Relaxed structures from a DFT study of dicobalt hexacarbonyl tert-butylacetylene adsorbed on bare Rh(111)

They can include metastable forms and reference structures, such as a clean host or a free molecule. Learned potentials proposed many of the starting structures, and made any amorphous part.

A slab (C12Co2H10O6Rh64), relaxed in r2SCAN+rVV10 with the first 32 atoms held:
94
Lattice="10.7142 0 0 -5.3571 9.2788 0 0 0 30" pbc="T T F"
Rh 0 1.546 5
Rh 2.679 1.546 5
Rh 5.357 1.546 5
Rh 8.036 1.546 5
Rh -1.339 3.866 5
Rh 1.339 3.866 5
Rh 4.018 3.866 5
Rh 6.696 3.866 5
Rh -2.679 6.186 5
Rh 0 6.186 5
Rh 2.679 6.186 5
Rh 5.357 6.186 5
Rh -4.018 8.506 5
Rh -1.339 8.506 5
Rh 1.339 8.506 5
Rh 4.018 8.506 5
Rh 1.339 0.773 7.187
Rh 4.018 0.773 7.187
Rh 6.696 0.773 7.187
Rh 9.375 0.773 7.187
Rh 0 3.093 7.187
Rh 2.679 3.093 7.187
Rh 5.357 3.093 7.187
Rh 8.036 3.093 7.187
Rh -1.339 5.413 7.187
Rh 1.339 5.413 7.187
Rh 4.018 5.413 7.187
Rh 6.696 5.413 7.187
Rh -2.679 7.732 7.187
Rh 0 7.732 7.187
Rh 2.679 7.732 7.187
Rh 5.357 7.732 7.187
Rh 2.682 0.011 9.327
Rh 5.355 0.008 9.343
Rh 8.029 0 9.336
Rh 10.704 0.012 9.325
Rh 1.336 2.325 9.333
Rh -2.678 4.647 9.332
Rh 5.356 4.633 9.32
Rh 4.023 6.95 9.345
Rh -4.01 6.957 9.324
Rh -1.336 6.959 9.328
Rh 1.339 6.966 9.342
Rh 4.029 2.319 9.35
Rh 6.697 2.301 9.359
Rh 9.357 2.318 9.356
Rh -0.012 4.643 9.352
Rh 2.688 4.637 9.358
Rh 0.026 1.554 11.484
Rh 2.635 1.567 11.48
Rh 1.332 3.88 11.484
Rh 6.697 3.862 11.505
Rh -0.021 6.198 11.476
Rh 2.633 6.204 11.477
Rh 5.308 6.242 11.518
Rh -4.026 8.546 11.476
Rh -1.397 8.5 11.542
Rh 4.026 8.515 11.544
Rh 8.054 1.577 11.637
Rh -1.296 3.875 11.638
Rh 3.966 3.887 11.648
Rh -2.712 6.192 11.588
Rh 1.314 8.514 11.634
Rh 5.321 1.597 11.651
C 6.625 5.359 12.961
C 2.784 9.229 12.963
C -0.15 9.264 12.954
H 5.783 6.238 13.177
Co 7.98 3.318 13.61
Co 5.52 3.439 13.62
C -1.053 4.147 13.58
C 3.739 4.067 13.614
O 2.835 9.127 14.138
O -0.234 9.187 14.13
C 6.881 4.782 14.232
O -0.278 4.612 14.325
O 2.904 4.402 14.361
H -3.38 7.505 14.448
H -1.929 6.598 14.907
H 4.996 6.608 15.015
C 8.345 2.507 15.106
C 5.27 2.673 15.154
C -2.937 6.873 15.223
C 6.91 5.628 15.503
C 5.48 6.087 15.846
O 8.648 1.957 16.059
H 4.847 5.247 16.133
H -2.855 7.468 16.135
O 5.094 2.177 16.169
H -2.17 4.651 16.549
C 7.492 4.89 16.704
H 5.525 6.785 16.684
H 6.945 3.974 16.927
H 7.426 5.537 17.582

A slab (C12Co2H10O6Rh64), relaxed in r2SCAN+rVV10 with the first 32 atoms held:
94
Lattice="10.7142 0 0 -5.3571 9.2788 0 0 0 30" pbc="T T F"
Rh 0 1.546 5
Rh 2.679 1.546 5
Rh 5.357 1.546 5
Rh 8.036 1.546 5
Rh -1.339 3.866 5
Rh 1.339 3.866 5
Rh 4.018 3.866 5
Rh 6.696 3.866 5
Rh -2.679 6.186 5
Rh 0 6.186 5
Rh 2.679 6.186 5
Rh 5.357 6.186 5
Rh -4.018 8.506 5
Rh -1.339 8.506 5
Rh 1.339 8.506 5
Rh 4.018 8.506 5
Rh 1.339 0.773 7.187
Rh 4.018 0.773 7.187
Rh 6.696 0.773 7.187
Rh 9.375 0.773 7.187
Rh 0 3.093 7.187
Rh 2.679 3.093 7.187
Rh 5.357 3.093 7.187
Rh 8.036 3.093 7.187
Rh -1.339 5.413 7.187
Rh 1.339 5.413 7.187
Rh 4.018 5.413 7.187
Rh 6.696 5.413 7.187
Rh -2.679 7.732 7.187
Rh 0 7.732 7.187
Rh 2.679 7.732 7.187
Rh 5.357 7.732 7.187
Rh 5.353 0.001 9.321
Rh 4.007 2.334 9.332
Rh 6.688 2.321 9.328
Rh 2.677 4.638 9.322
Rh 5.338 4.637 9.335
Rh 8.034 4.627 9.348
Rh 4.004 6.946 9.331
Rh -4.019 6.962 9.319
Rh 1.346 6.95 9.331
Rh 2.673 9.271 9.329
Rh 2.674 0.027 9.357
Rh 10.695 0.005 9.36
Rh -1.333 2.325 9.356
Rh 1.348 2.347 9.355
Rh 0.025 4.643 9.356
Rh -1.321 6.95 9.353
Rh -0.064 1.502 11.501
Rh 5.354 1.51 11.472
Rh 8 1.535 11.464
Rh -1.42 3.852 11.503
Rh 6.703 3.875 11.497
Rh -2.706 6.213 11.471
Rh 5.387 6.209 11.455
Rh -4.012 8.484 11.472
Rh -1.356 8.505 11.491
Rh 1.285 8.532 11.474
Rh 4.023 8.516 11.508
Rh 2.691 1.509 11.642
Rh 4.066 3.874 11.584
Rh -0.042 6.223 11.637
Rh 2.701 6.219 11.567
Rh 1.317 3.866 11.695
C 1.423 2.242 13.06
C -0.018 4.795 13.085
C 2.862 6.954 13.34
C 4.753 3.692 13.379
O 0.482 1.681 13.619
O -0.988 4.254 13.613
O 3.438 7.921 13.748
Co 2.915 3.277 13.801
Co 1.605 5.578 13.819
O 5.838 3.724 13.865
C 3.392 1.901 14.749
C 0.676 6.683 14.787
H 5.49 5.693 15.048
C 1.697 4.089 15.072
C 2.845 4.757 15.169
O 3.675 0.986 15.373
O 0.047 7.391 15.426
H 4.567 7.115 15.548
H 0.896 3.629 15.633
C 4.909 6.131 15.857
C 3.74 5.239 16.283
H 4.985 3.448 16.353
H 5.577 6.263 16.71
H 2.461 6.93 16.799
C 4.289 3.99 16.994
H 3.485 3.316 17.297
C 2.854 6.025 17.265
H 2.018 5.42 17.622
H 4.83 4.303 17.889
H 3.456 6.328 18.125

A slab (C12Co2H10O6Rh64), relaxed in r2SCAN+rVV10 with the first 32 atoms held:
94
Lattice="10.7142 0 0 -5.3571 9.2788 0 0 0 30" pbc="T T F"
Rh 0 1.546 5
Rh 2.679 1.546 5
Rh 5.357 1.546 5
Rh 8.036 1.546 5
Rh -1.339 3.866 5
Rh 1.339 3.866 5
Rh 4.018 3.866 5
Rh 6.696 3.866 5
Rh -2.679 6.186 5
Rh 0 6.186 5
Rh 2.679 6.186 5
Rh 5.357 6.186 5
Rh -4.018 8.506 5
Rh -1.339 8.506 5
Rh 1.339 8.506 5
Rh 4.018 8.506 5
Rh 1.339 0.773 7.187
Rh 4.018 0.773 7.187
Rh 6.696 0.773 7.187
Rh 9.375 0.773 7.187
Rh 0 3.093 7.187
Rh 2.679 3.093 7.187
Rh 5.357 3.093 7.187
Rh 8.036 3.093 7.187
Rh -1.339 5.413 7.187
Rh 1.339 5.413 7.187
Rh 4.018 5.413 7.187
Rh 6.696 5.413 7.187
Rh -2.679 7.732 7.187
Rh 0 7.732 7.187
Rh 2.679 7.732 7.187
Rh 5.357 7.732 7.187
Rh 2.671 0 9.338
Rh 4.019 2.31 9.327
Rh 6.696 2.316 9.332
Rh -0.013 4.648 9.319
Rh 5.366 4.641 9.328
Rh 2.677 4.653 9.322
Rh -4.014 6.959 9.346
Rh 1.34 6.965 9.335
Rh 4.015 6.963 9.332
Rh 5.358 9.274 9.338
Rh -1.34 2.334 9.36
Rh 1.329 2.333 9.352
Rh -2.678 4.655 9.35
Rh -1.355 6.972 9.354
Rh -0.016 9.269 9.354
Rh 2.67 9.271 9.354
Rh -0.017 1.518 11.475
Rh 8.036 1.548 11.477
Rh 2.678 1.558 11.541
Rh 5.37 1.576 11.48
Rh 1.368 3.816 11.515
Rh 6.682 3.837 11.477
Rh 4.049 3.85 11.475
Rh -0.009 6.199 11.501
Rh 4.01 8.497 11.476
Rh -1.353 3.831 11.649
Rh 2.661 6.167 11.583
Rh 5.312 6.156 11.551
Rh -4.042 8.496 11.629
Rh 1.363 8.542 11.639
Rh -2.663 6.147 11.658
Rh -1.315 8.513 11.651
C 2.7 0.115 12.96
C 1.237 5.397 12.967
C 6.605 6.83 12.961
H 1.58 4.231 13.18
C -1.324 3.547 13.612
Co -0.97 5.405 13.621
Co 0.156 7.593 13.613
C 1.707 8.642 13.586
O 2.606 0.232 14.131
O 6.49 6.82 14.137
C 0.874 5.913 14.238
O 2.489 9.097 14.33
O -1.461 2.66 14.361
H 3.464 4.966 14.448
H 3.387 6.673 14.914
H 1.533 3.368 15.013
C -0.373 8.308 15.108
C -1.756 5.56 15.158
C 3.132 5.659 15.227
C 1.621 5.514 15.507
C 1.317 4.043 15.846
H 0.274 3.905 16.132
H 3.692 5.435 16.137
O -0.707 8.839 16.061
O -2.272 5.648 16.174
H 1.579 7.416 16.559
H 1.947 3.737 16.683
C 1.268 6.382 16.711
H 0.201 6.359 16.935
H 1.797 6.003 17.588

A slab (C12Co2H10O6Rh64), relaxed in r2SCAN+rVV10 with the first 32 atoms held:
94
Lattice="10.7142 0 0 -5.3571 9.2788 0 0 0 30" pbc="T T F"
Rh 0 1.546 5
Rh 2.679 1.546 5
Rh 5.357 1.546 5
Rh 8.036 1.546 5
Rh -1.339 3.866 5
Rh 1.339 3.866 5
Rh 4.018 3.866 5
Rh 6.696 3.866 5
Rh -2.679 6.186 5
Rh 0 6.186 5
Rh 2.679 6.186 5
Rh 5.357 6.186 5
Rh -4.018 8.506 5
Rh -1.339 8.506 5
Rh 1.339 8.506 5
Rh 4.018 8.506 5
Rh 1.339 0.773 7.187
Rh 4.018 0.773 7.187
Rh 6.696 0.773 7.187
Rh 9.375 0.773 7.187
Rh 0 3.093 7.187
Rh 2.679 3.093 7.187
Rh 5.357 3.093 7.187
Rh 8.036 3.093 7.187
Rh -1.339 5.413 7.187
Rh 1.339 5.413 7.187
Rh 4.018 5.413 7.187
Rh 6.696 5.413 7.187
Rh -2.679 7.732 7.187
Rh 0 7.732 7.187
Rh 2.679 7.732 7.187
Rh 5.357 7.732 7.187
Rh 2.673 0.004 9.345
Rh 5.337 0.001 9.34
Rh 8.035 0.005 9.332
Rh 6.686 2.316 9.337
Rh 9.373 2.317 9.345
Rh -2.678 4.641 9.323
Rh 2.668 4.626 9.313
Rh 5.349 4.638 9.33
Rh -4.014 6.965 9.324
Rh 1.333 6.96 9.322
Rh 4.011 6.972 9.344
Rh 1.339 2.308 9.366
Rh 4.024 2.311 9.351
Rh 0.007 4.648 9.351
Rh -1.336 6.976 9.351
Rh 5.349 9.276 9.353
Rh 0.023 1.585 11.514
Rh -1.351 3.889 11.472
Rh 1.338 3.881 11.468
Rh 6.709 3.912 11.472
Rh -2.706 6.165 11.471
Rh 2.702 6.168 11.531
Rh 5.38 6.191 11.489
Rh -4.042 8.469 11.544
Rh 1.296 8.491 11.462
Rh 2.681 1.56 11.644
Rh 5.38 1.563 11.623
Rh 8.035 1.619 11.572
Rh 4.016 3.908 11.558
Rh -0.033 6.151 11.648
Rh -1.328 8.473 11.659
Rh 3.982 8.528 11.727
H 6.769 1.474 12.856
C 2.495 7.524 12.925
C 4.091 2.427 12.974
C -2.774 9.188 12.963
C 9.313 0.815 13.193
C -0.3 5.975 13.637
Co 0.368 7.696 13.622
Co 7.658 0.19 13.66
O -0.434 1.376 13.675
O -2.923 9.159 14.133
O 4.111 2.478 14.152
H 3.518 5.211 14.219
O -0.707 5.131 14.341
C 2.207 7.597 14.275
H 4.856 7.316 14.602
H 1.937 4.974 14.986
C 2.933 5.397 15.125
C -0.339 8.211 15.121
C 7.526 0.97 15.203
C 2.877 6.902 15.434
C 4.317 7.436 15.546
H 4.334 8.495 15.813
H 3.415 4.869 15.951
O -0.79 8.573 16.106
O 7.439 1.506 16.208
H 4.848 6.877 16.318
H 1.148 6.654 16.725
C 2.134 7.119 16.751
H 2.017 8.178 16.983
H 2.701 6.658 17.562

A slab (C12Co2H10O6Rh64), relaxed in r2SCAN+rVV10 with the first 32 atoms held:
94
Lattice="10.7142 0 0 -5.3571 9.2788 0 0 0 30" pbc="T T F"
Rh 0 1.546 5
Rh 2.679 1.546 5
Rh 5.357 1.546 5
Rh 8.036 1.546 5
Rh -1.339 3.866 5
Rh 1.339 3.866 5
Rh 4.018 3.866 5
Rh 6.696 3.866 5
Rh -2.679 6.186 5
Rh 0 6.186 5
Rh 2.679 6.186 5
Rh 5.357 6.186 5
Rh -4.018 8.506 5
Rh -1.339 8.506 5
Rh 1.339 8.506 5
Rh 4.018 8.506 5
Rh 1.339 0.773 7.187
Rh 4.018 0.773 7.187
Rh 6.696 0.773 7.187
Rh 9.375 0.773 7.187
Rh 0 3.093 7.187
Rh 2.679 3.093 7.187
Rh 5.357 3.093 7.187
Rh 8.036 3.093 7.187
Rh -1.339 5.413 7.187
Rh 1.339 5.413 7.187
Rh 4.018 5.413 7.187
Rh 6.696 5.413 7.187
Rh -2.679 7.732 7.187
Rh 0 7.732 7.187
Rh 2.679 7.732 7.187
Rh 5.357 7.732 7.187
Rh 10.704 0.002 9.347
Rh -1.337 2.323 9.343
Rh 1.329 2.329 9.342
Rh 4.012 2.328 9.326
Rh 6.7 2.323 9.327
Rh 0.001 4.639 9.344
Rh 8.036 4.633 9.318
Rh 5.354 4.651 9.338
Rh -1.337 6.948 9.341
Rh 6.688 6.956 9.343
Rh 2.691 9.247 9.349
Rh -2.687 9.267 9.323
Rh 0.01 9.262 9.326
Rh 2.678 4.648 9.351
Rh 1.349 6.952 9.363
Rh 4.005 6.961 9.363
Rh 5.342 1.548 11.477
Rh 4.042 3.843 11.469
Rh 1.351 3.881 11.533
Rh 6.675 3.851 11.472
Rh -2.682 6.185 11.478
Rh -4.007 8.496 11.478
Rh -1.372 8.529 11.479
Rh 4.019 8.524 11.501
Rh 1.306 8.563 11.498
Rh 2.705 1.524 11.558
Rh 7.998 1.53 11.554
Rh -1.384 3.89 11.552
Rh -0.039 6.176 11.621
Rh 5.396 6.159 11.617
Rh -0.006 1.538 11.673
Rh 2.685 6.155 11.696
C 1.459 2.323 12.933
C 9.231 2.345 12.95
C 5.597 6.03 13.54
Co 1.315 7.274 13.537
C -0.275 6.198 13.552
Co 4.091 7.22 13.552
C 2.669 5.834 13.837
O 9.154 2.401 14.125
O 1.546 2.48 14.103
H 2.639 4.765 14.051
C 0.588 8.655 14.304
O 6.217 5.518 14.389
O -0.962 5.804 14.411
C 4.937 8.451 14.448
O 5.449 0.274 14.819
C 2.692 6.843 14.799
O -5.177 9.203 15.067
H 1.411 5.044 16.348
C 2.678 6.828 16.308
H 4 5.089 16.374
H 0.516 6.563 16.463
H 4.845 6.633 16.529
H 1.725 8.761 16.642
H 3.489 8.84 16.579
C 1.431 6.053 16.765
C 3.936 6.093 16.797
C 2.643 8.236 16.904
H 1.437 5.974 17.854
H 3.9 6.005 17.884
H 2.683 8.161 17.992

A slab (C12Co2H10O6Rh64), relaxed in rev-vdW-DF2 with the first 32 atoms held:
94
Lattice="10.7806 0 0 -5.3903 9.3363 0 0 0 30.186" pbc="T T F"
Rh 0 1.556 5.031
Rh 2.696 1.556 5.031
Rh 5.39 1.556 5.031
Rh 8.086 1.556 5.031
Rh -1.347 3.89 5.031
Rh 1.347 3.89 5.031
Rh 4.043 3.89 5.031
Rh 6.737 3.89 5.031
Rh -2.696 6.224 5.031
Rh 0 6.224 5.031
Rh 2.696 6.224 5.031
Rh 5.39 6.224 5.031
Rh -4.043 8.559 5.031
Rh -1.347 8.559 5.031
Rh 1.347 8.559 5.031
Rh 4.043 8.559 5.031
Rh 1.347 0.778 7.232
Rh 4.043 0.778 7.232
Rh 6.737 0.778 7.232
Rh 9.433 0.778 7.232
Rh 0 3.112 7.232
Rh 2.696 3.112 7.232
Rh 5.39 3.112 7.232
Rh 8.086 3.112 7.232
Rh -1.347 5.447 7.232
Rh 1.347 5.447 7.232
Rh 4.043 5.447 7.232
Rh 6.738 5.447 7.232
Rh -2.696 7.78 7.232
Rh 0 7.78 7.232
Rh 2.696 7.78 7.232
Rh 5.39 7.78 7.232
Rh 2.692 0.028 9.416
Rh 5.384 0.002 9.382
Rh 10.767 0.007 9.406
Rh -1.342 2.341 9.41
Rh 4.031 2.35 9.399
Rh 6.727 2.335 9.384
Rh 1.357 2.362 9.416
Rh 0.025 4.672 9.416
Rh 2.694 4.669 9.395
Rh 5.369 4.665 9.397
Rh 8.085 4.66 9.397
Rh -4.045 7.005 9.378
Rh -1.33 6.995 9.413
Rh 1.353 6.992 9.398
Rh 4.027 6.99 9.394
Rh 2.687 9.329 9.384
Rh 5.389 1.523 11.546
Rh 8.049 1.542 11.534
Rh 6.745 3.897 11.547
Rh 5.416 6.245 11.529
Rh -2.725 6.25 11.541
Rh -4.039 8.534 11.541
Rh 1.302 8.584 11.546
Rh -0.068 1.508 11.565
Rh -1.434 3.873 11.565
Rh -1.362 8.559 11.563
Rh 4.047 8.569 11.554
Rh 2.706 1.519 11.712
Rh 4.099 3.897 11.682
Rh -0.044 6.261 11.706
Rh 2.722 6.265 11.665
Rh 1.32 3.886 11.769
C 1.405 2.24 13.122
C -0.05 4.802 13.139
C 4.764 3.702 13.502
C 2.874 6.979 13.466
O 0.475 1.679 13.713
O -1.013 4.274 13.706
Co 2.896 3.301 13.892
Co 1.597 5.576 13.897
O 3.435 7.907 13.969
O 5.814 3.728 14.064
C 3.367 1.902 14.835
C 0.637 6.696 14.841
C 1.649 4.09 15.161
C 2.801 4.758 15.3
H 5.568 5.514 15.444
O 3.639 0.976 15.463
O -0.013 7.406 15.472
H 0.829 3.619 15.7
H 4.629 7.014 15.657
C 4.89 6.054 16.114
C 3.643 5.23 16.466
H 4.787 3.368 16.662
H 2.433 7.017 16.861
H 5.441 6.266 17.043
C 4.079 3.971 17.247
C 2.726 6.086 17.366
H 3.216 3.345 17.52
H 1.817 5.539 17.657
H 4.585 4.284 18.172
H 3.275 6.359 18.28

A slab (C12Co2H10O6Rh64), relaxed in vdW-DF2 with the first 32 atoms held:
94
Lattice="11.1738 0 0 -5.5869 9.6768 0 0 0 31.287" pbc="T T F"
Rh 0 1.612 5.214
Rh 2.794 1.612 5.214
Rh 5.587 1.612 5.214
Rh 8.381 1.612 5.214
Rh -1.396 4.032 5.214
Rh 1.396 4.032 5.214
Rh 4.19 4.032 5.214
Rh 6.983 4.032 5.214
Rh -2.794 6.451 5.214
Rh 0 6.451 5.214
Rh 2.794 6.451 5.214
Rh 5.587 6.451 5.214
Rh -4.19 8.871 5.214
Rh -1.396 8.871 5.214
Rh 1.396 8.871 5.214
Rh 4.19 8.871 5.214
Rh 1.396 0.806 7.495
Rh 4.19 0.806 7.495
Rh 6.983 0.806 7.495
Rh 9.777 0.806 7.495
Rh 0 3.226 7.495
Rh 2.794 3.226 7.495
Rh 5.587 3.226 7.495
Rh 8.381 3.226 7.495
Rh -1.396 5.645 7.495
Rh 1.396 5.645 7.495
Rh 4.19 5.645 7.495
Rh 6.983 5.645 7.495
Rh -2.794 8.064 7.495
Rh 0 8.064 7.495
Rh 2.794 8.064 7.495
Rh 5.587 8.064 7.495
Rh 2.794 0.016 9.75
Rh 5.588 0.007 9.726
Rh 8.376 0.002 9.726
Rh -1.407 2.436 9.736
Rh 1.392 2.431 9.735
Rh 6.972 2.432 9.732
Rh 8.372 4.834 9.729
Rh 4.166 7.25 9.741
Rh 6.983 7.251 9.734
Rh 5.58 9.675 9.713
Rh 4.173 2.434 9.755
Rh 0.003 4.843 9.751
Rh 2.785 4.842 9.763
Rh 5.57 4.84 9.759
Rh -1.382 7.245 9.762
Rh 1.395 7.253 9.76
Rh 4.212 8.887 11.949
Rh -0.001 1.584 11.95
Rh 5.583 1.604 11.967
Rh 1.404 4.016 11.995
Rh 4.157 4.002 12.04
Rh -2.782 6.495 11.968
Rh -4.214 8.873 11.956
Rh -1.401 8.878 11.968
Rh 1.374 8.939 11.96
Rh 8.348 1.617 12.095
Rh -1.419 4.019 12.079
Rh 6.93 4.067 12.102
Rh 2.811 6.535 12.149
Rh 5.572 6.488 12.098
Rh 2.751 1.573 12.193
Rh -0.053 6.447 12.195
C 9.068 2.804 13.596
C 6.524 5.445 13.59
Co 1.523 5.461 14.122
C 2.444 1.401 14.167
C -0.212 6.322 14.235
C 2.713 6.958 14.182
Co 2.919 3.316 14.264
O 9.132 2.795 14.775
O 6.646 5.518 14.761
C 4.556 2.953 14.929
O 3.161 7.745 14.933
O 2.135 0.627 14.998
O -0.946 6.631 15.099
C 1.16 3.917 15.231
O 5.539 2.616 15.43
H 0.24 3.402 15.468
C 2.252 4.411 15.799
H 4.232 6.288 16.591
H 4.923 4.689 16.88
C 2.744 4.784 17.188
C 4.165 5.397 17.213
H 1.73 6.739 17.204
H 3.408 2.733 17.651
H 0.713 5.406 17.778
C 1.728 5.81 17.777
C 2.718 3.481 18.045
H 1.717 3.046 18.071
H 4.411 5.684 18.239
H 2.009 6.044 18.807
H 3.02 3.719 19.068

A slab (C12Co2H10O6Rh64), relaxed in rev-vdW-DF2 with the first 32 atoms held:
94
Lattice="10.7806 0 0 -5.3903 9.3363 0 0 0 30.186" pbc="T T F"
Rh 0 1.556 5.031
Rh 2.696 1.556 5.031
Rh 5.39 1.556 5.031
Rh 8.086 1.556 5.031
Rh -1.347 3.89 5.031
Rh 1.347 3.89 5.031
Rh 4.043 3.89 5.031
Rh 6.737 3.89 5.031
Rh -2.696 6.224 5.031
Rh 0 6.224 5.031
Rh 2.696 6.224 5.031
Rh 5.39 6.224 5.031
Rh -4.043 8.559 5.031
Rh -1.347 8.559 5.031
Rh 1.347 8.559 5.031
Rh 4.043 8.559 5.031
Rh 1.347 0.778 7.232
Rh 4.043 0.778 7.232
Rh 6.737 0.778 7.232
Rh 9.433 0.778 7.232
Rh 0 3.112 7.232
Rh 2.696 3.112 7.232
Rh 5.39 3.112 7.232
Rh 8.086 3.112 7.232
Rh -1.347 5.447 7.232
Rh 1.347 5.447 7.232
Rh 4.043 5.447 7.232
Rh 6.738 5.447 7.232
Rh -2.696 7.78 7.232
Rh 0 7.78 7.232
Rh 2.696 7.78 7.232
Rh 5.39 7.78 7.232
Rh 2.691 0.003 9.405
Rh 5.37 0.002 9.402
Rh 8.084 0.005 9.394
Rh 1.348 2.323 9.423
Rh 4.049 2.326 9.408
Rh 6.728 2.332 9.399
Rh 9.431 2.333 9.401
Rh -2.695 4.671 9.382
Rh 0.005 4.679 9.41
Rh 2.686 4.656 9.374
Rh 5.382 4.668 9.39
Rh -4.04 7.008 9.384
Rh -1.345 7.018 9.414
Rh 1.341 7.002 9.383
Rh 4.036 7.015 9.405
Rh 5.381 9.333 9.414
Rh -1.361 3.912 11.539
Rh 1.347 3.905 11.539
Rh 6.751 3.935 11.545
Rh -2.723 6.203 11.544
Rh 1.305 8.539 11.532
Rh 0.024 1.596 11.581
Rh 8.087 1.627 11.642
Rh 4.041 3.93 11.624
Rh 2.717 6.207 11.603
Rh 5.412 6.229 11.561
Rh -4.067 8.523 11.61
Rh 2.699 1.569 11.71
Rh 5.415 1.571 11.689
Rh -0.033 6.187 11.724
Rh -1.337 8.525 11.73
Rh 4.006 8.577 11.799
H 6.789 1.451 12.937
C 4.115 2.443 13.049
C 2.511 7.574 13.011
C -2.799 9.248 13.04
C 9.369 0.84 13.256
Co 7.71 0.184 13.742
C -0.294 6.002 13.722
Co 0.389 7.734 13.711
O -0.448 1.394 13.769
O 4.137 2.494 14.235
O -2.944 9.221 14.218
H 3.431 5.202 14.32
O -0.696 5.162 14.445
C 2.24 7.641 14.368
H 4.897 7.262 14.63
H 1.887 5.033 15.204
C -0.336 8.227 15.223
C 7.578 0.994 15.283
C 2.91 5.433 15.263
C 2.916 6.952 15.532
C 4.382 7.44 15.589
H 4.446 8.514 15.817
H 3.435 4.912 16.077
O -0.806 8.57 16.215
O 7.491 1.56 16.282
H 4.916 6.885 16.375
H 1.212 6.799 16.892
C 2.223 7.229 16.871
H 2.154 8.303 17.088
H 2.803 6.758 17.679

A slab (C12Co2H10O6Rh64), relaxed in vdW-DF2 with the first 32 atoms held:
94
Lattice="11.1738 0 0 -5.5869 9.6768 0 0 0 31.287" pbc="T T F"
Rh 0 1.612 5.214
Rh 2.794 1.612 5.214
Rh 5.587 1.612 5.214
Rh 8.381 1.612 5.214
Rh -1.396 4.032 5.214
Rh 1.396 4.032 5.214
Rh 4.19 4.032 5.214
Rh 6.983 4.032 5.214
Rh -2.794 6.451 5.214
Rh 0 6.451 5.214
Rh 2.794 6.451 5.214
Rh 5.587 6.451 5.214
Rh -4.19 8.871 5.214
Rh -1.396 8.871 5.214
Rh 1.396 8.871 5.214
Rh 4.19 8.871 5.214
Rh 1.396 0.806 7.495
Rh 4.19 0.806 7.495
Rh 6.983 0.806 7.495
Rh 9.777 0.806 7.495
Rh 0 3.226 7.495
Rh 2.794 3.226 7.495
Rh 5.587 3.226 7.495
Rh 8.381 3.226 7.495
Rh -1.396 5.645 7.495
Rh 1.396 5.645 7.495
Rh 4.19 5.645 7.495
Rh 6.983 5.645 7.495
Rh -2.794 8.064 7.495
Rh 0 8.064 7.495
Rh 2.794 8.064 7.495
Rh 5.587 8.064 7.495
Rh 2.79 0.007 9.742
Rh 1.397 2.42 9.724
Rh 6.97 2.406 9.743
Rh 9.765 2.41 9.731
Rh 2.782 4.841 9.727
Rh 5.566 4.844 9.733
Rh 8.374 4.841 9.713
Rh -4.193 7.263 9.72
Rh 1.391 7.258 9.736
Rh 2.781 9.673 9.743
Rh 5.575 0.002 9.763
Rh 4.206 2.417 9.754
Rh 0.006 4.861 9.755
Rh -1.392 7.278 9.75
Rh 4.179 7.277 9.752
Rh 5.571 9.668 9.751
Rh -0.008 1.671 11.936
Rh -1.421 4.013 11.948
Rh -2.837 6.423 11.944
Rh 8.39 1.657 12.041
Rh 1.406 4.023 11.967
Rh 7.011 4.083 11.954
Rh 5.606 6.48 11.982
Rh 1.362 8.835 11.979
Rh -4.186 8.854 12.045
Rh 2.76 1.631 12.05
Rh 4.179 4.063 12.109
Rh 2.831 6.436 12.068
Rh 5.604 1.66 12.197
Rh -0.077 6.387 12.178
Rh -1.372 8.857 12.166
Rh 4.253 8.935 12.243
H 7.194 1.243 13.308
C 2.746 0.028 13.467
C 2.225 7.573 13.587
C 4.849 2.901 13.664
C 10.014 0.011 14.192
C -0.607 6.301 14.187
Co 0.249 7.994 14.239
Co 2.513 9.622 14.231
O 2.67 0.098 14.65
O 4.831 2.927 14.842
O 10.895 0.287 14.922
O -1.16 5.516 14.871
H 4.358 6.028 14.945
C 2.19 7.723 14.928
H 1.987 5.032 15.362
C 7.863 0.928 15.722
H 4.855 7.516 15.777
C -0.447 8.573 15.796
C 4.246 6.617 15.859
C 2.744 6.955 16.128
C 1.963 5.615 16.286
O 7.689 1.587 16.649
H 0.923 5.788 16.563
H 4.628 6.022 16.692
O -0.855 8.926 16.813
H 2.433 5.021 17.072
C 2.64 7.769 17.441
H 3.255 8.669 17.398
H 1.611 8.059 17.658
H 3 7.159 18.272
